Relaxed surfaces of CdMg2Te4Cu2 (P-3m1)

Miller indices refer to the conventional cell with roughly a = 4.2 Å, c = 14.0 Å. A slab's termination, or an adsorbate's site, needn't be the most stable one. Unless it was free, the lattice is the bulk crystal's, which may come from another functional.

A (10-14) slab (5 Cd, 10 Cu, 10 Mg and 20 Te atoms), relaxed in r2SCAN+rVV10 with the first 9 atoms held:
45
Lattice="4.2061 0 0 0 20.2451 0 0 0 25.2933" pbc="T T F"
Te 2.103 15.37 12.248
Cu 0 3.599 12.288
Te 2.103 5.307 12.31
Cd 2.103 12.381 12.647
Mg 0 17.413 12.617
Mg 0 7.348 12.677
Cu 0 0.917 13.006
Te 2.103 9.391 13.045
Te 2.103 19.454 12.984
Te 2.103 0.223 7.032
Te 2.103 10.661 7.117
Mg 0 2.043 7.644
Te 2.103 4.289 7.62
Mg 0 12.657 7.714
Te 2.103 14.847 7.799
Cd 2.103 17.706 7.782
Cu 0 10.038 8.541
Cu 0 4.51 9.158
Cu 2.103 6.033 9.629
Te 0 7.678 9.721
Te 0 18.055 9.799
Cd 0 15.004 10.04
Mg 2.103 20.128 9.951
Mg 2.103 9.775 10.168
Cu 2.103 3.617 10.329
Te 0 1.819 10.516
Te 0 12.004 10.557
Te 0 12.757 14.736
Te 0 2.697 14.777
Cu 2.103 0.899 14.964
Mg 2.103 14.986 15.126
Mg 2.103 4.633 15.342
Cd 0 9.757 15.253
Te 0 6.706 15.495
Te 0 17.083 15.572
Cu 2.103 18.728 15.665
Cu 0 0.006 16.135
Cu 0 14.723 16.753
Cd 2.103 7.056 17.512
Te 2.103 9.914 17.494
Mg 0 2.473 17.649
Mg 0 12.104 17.579
Te 2.103 0.227 17.673
Te 2.103 14.1 18.176
Te 2.103 4.293 18.261

A (10-11) slab (3 Cd, 6 Cu, 6 Mg and 12 Te atoms), relaxed in r2SCAN+rVV10 with the first 11 atoms held:
27
Lattice="4.2061 0 0 2.103 14.5204 0 0 0 24.6803" pbc="T T F"
Te 4.206 14.12 10.438
Te 2.103 10.352 10.716
Mg 4.206 8.418 11.469
Cu 2.103 4.02 11.584
Te 2.103 6.486 12.223
Cd 4.206 11.779 12.34
Te 4.206 2.552 12.458
Cu 4.206 5.018 13.097
Mg 2.103 0.62 13.211
Te 2.103 13.206 13.964
Te 4.206 9.438 14.242
Te 2.103 11.326 6.718
Mg 2.103 9.014 8.246
Cd 4.206 12.141 8.346
Te 2.103 3.316 8.722
Te 4.206 7.174 8.738
Cu 2.103 5.736 9.642
Mg 4.206 1.431 9.804
Cu 4.206 4.2 10.055
Mg 2.103 7.559 14.792
Cu 4.206 3.248 14.991
Cu 2.103 4.29 15.795
Te 4.206 5.732 15.902
Te 2.103 1.74 16.007
Cd 4.206 11.314 16.376
Mg 2.103 14.42 16.472
Te 2.103 12.137 18.004

A (10-12) slab (8 Cd, 16 Cu, 16 Mg and 32 Te atoms), relaxed in r2SCAN+rVV10 with the first 30 atoms held:
72
Lattice="8.4121 0 0 0 15.8318 0 0 0 27.316" pbc="T T F"
Te 0 3.458 11.718
Te 4.206 3.458 11.718
Te 2.103 11.45 11.757
Te 6.309 11.45 11.757
Mg 2.103 1.407 12.022
Mg 6.309 1.407 12.022
Mg 0 9.397 12.06
Mg 4.206 9.397 12.06
Te 0 15.185 12.325
Te 4.206 15.185 12.325
Te 2.103 7.345 12.364
Te 6.309 7.345 12.364
Cu 0 5.72 12.89
Cu 4.206 5.72 12.89
Cd 0 12.48 13.658
Cd 4.206 12.48 13.658
Cu 0 3.408 14.426
Cu 4.206 3.408 14.426
Te 2.103 1.782 14.952
Te 6.309 1.782 14.952
Te 0 9.774 14.991
Te 4.206 9.774 14.991
Mg 2.103 7.721 15.294
Mg 6.309 7.721 15.294
Mg 0 15.562 15.256
Mg 4.206 15.562 15.256
Te 0 5.669 15.598
Te 4.206 5.669 15.598
Te 2.103 13.509 15.559
Te 6.309 13.509 15.559
Te 0 12.457 7.805
Te 2.102 5.022 8.211
Te 6.31 5.022 8.211
Te 4.206 13.051 8.295
Cd 0 15.098 8.431
Cu 4.206 6.37 8.837
Mg 4.206 3.171 8.933
Mg 2.167 11.006 8.938
Mg 6.245 11.006 8.938
Te 2.127 1.029 8.989
Te 6.286 1.029 8.989
Mg 0 2.99 8.984
Te 4.206 8.937 9.077
Te 0 8.836 9.168
Cu 0 6.114 9.346
Cu 2.109 7.347 9.685
Cu 6.303 7.347 9.685
Cd 2.41 14.079 10.316
Cd 6.002 14.079 10.316
Cu 1.973 5.152 10.917
Cu 6.439 5.152 10.917
Cu 2.233 3.975 16.399
Cu 6.179 3.975 16.399
Cd 1.796 10.881 17
Cd 6.617 10.881 17
Cu 2.097 1.781 17.631
Cu 6.315 1.781 17.631
Cu 4.206 3.013 17.97
Te 4.206 0.291 18.148
Te 0 0.19 18.239
Mg 4.206 6.137 18.332
Te 2.08 8.098 18.327
Te 6.333 8.098 18.327
Mg 0 5.956 18.383
Mg 2.039 13.953 18.378
Mg 6.373 13.953 18.378
Cu 0 2.757 18.479
Cd 4.206 9.861 18.885
Te 0 11.908 19.021
Te 2.104 4.105 19.105
Te 6.308 4.105 19.105
Te 4.206 12.502 19.511

A (10-10) slab (6 Cd, 12 Cu, 12 Mg and 24 Te atoms), relaxed in r2SCAN+rVV10 with the first 18 atoms held:
54
Lattice="4.2061 0 0 0 28.1122 0 0 0 24.0935" pbc="T T F"
Te 2.103 5.154 10.833
Cu 2.103 7.701 10.833
Te 2.103 12.267 10.833
Te 2.103 19.21 10.833
Cu 2.103 21.757 10.833
Te 2.103 26.323 10.833
Cd 0 0 12.047
Mg 0 3.472 12.047
Mg 0 10.584 12.047
Cd 0 14.056 12.047
Mg 0 17.528 12.047
Mg 0 24.64 12.047
Te 2.103 1.789 13.261
Cu 2.103 6.355 13.261
Te 2.103 8.902 13.261
Te 2.103 15.845 13.261
Cu 2.103 20.411 13.261
Te 2.103 22.958 13.261
Te 1.085 12.335 6.697
Te 1.085 26.391 6.694
Te 0.882 5.725 6.995
Te 0.883 19.781 6.993
Mg 2.962 4.349 8.134
Mg 2.964 18.407 8.132
Mg 3.169 11.358 8.164
Mg 3.169 25.412 8.159
Cd 1.649 0.269 8.487
Cu 2.008 7.501 8.461
Cd 1.64 14.328 8.49
Cu 2.006 21.558 8.461
Te 3.77 1.903 9.384
Te 3.763 15.962 9.387
Cu 4.201 6.372 9.491
Te 4.025 8.968 9.505
Cu 4.201 20.428 9.492
Te 4.023 23.025 9.504
Te 0.183 5.087 14.59
Cu 0.006 7.683 14.601
Te 0.182 19.143 14.589
Cu 0.005 21.74 14.601
Te 0.444 12.15 14.706
Te 0.446 26.205 14.706
Cu 2.202 6.551 15.632
Cd 2.567 13.783 15.604
Cu 2.199 20.609 15.632
Cd 2.57 27.839 15.603
Mg 1.04 2.696 15.929
Mg 1.037 16.753 15.93
Mg 1.244 9.704 15.962
Mg 1.242 23.761 15.963
Te 3.324 8.329 17.099
Te 3.323 22.385 17.1
Te 3.124 1.72 17.396
Te 3.12 15.777 17.396

A (10-13) slab (4 Cd, 8 Cu, 8 Mg and 16 Te atoms), relaxed in r2SCAN+rVV10 with the first 16 atoms held:
36
Lattice="4.2061 0 0 2.103 17.8041 0 0 0 24.7915" pbc="T T F"
Te 4.206 14 10.139
Mg 2.103 16.074 10.213
Te 2.103 0.343 10.287
Cd 4.206 11.097 10.958
Te 4.206 4.047 11.629
Mg 2.103 6.12 11.703
Te 4.206 8.194 11.777
Cu 2.103 2.353 11.85
Cu 4.206 17.605 12.941
Te 2.103 11.764 13.014
Mg 4.206 13.838 13.089
Te 2.103 15.911 13.163
Cd 2.103 8.861 13.834
Te 2.103 1.812 14.505
Mg 4.206 3.884 14.578
Te 2.103 5.959 14.653
Te 4.206 2.41 7.238
Te 2.103 16.042 7.16
Mg 2.103 0.112 7.503
Cu 2.103 3.731 7.959
Cd 2.103 13.369 8.212
Te 2.103 6.246 8.688
Te 2.103 10.501 8.734
Mg 4.206 8.315 8.927
Cu 4.206 4.499 9.006
Cu 4.206 2.109 9.875
Cu 4.206 0.046 14.916
Cu 2.103 15.459 15.786
Mg 2.103 11.643 15.865
Te 4.206 9.457 16.058
Te 4.206 13.713 16.104
Cd 4.206 6.589 16.579
Cu 4.206 16.228 16.832
Mg 2.103 2.043 17.288
Te 4.206 3.916 17.631
Te 2.103 17.548 17.554
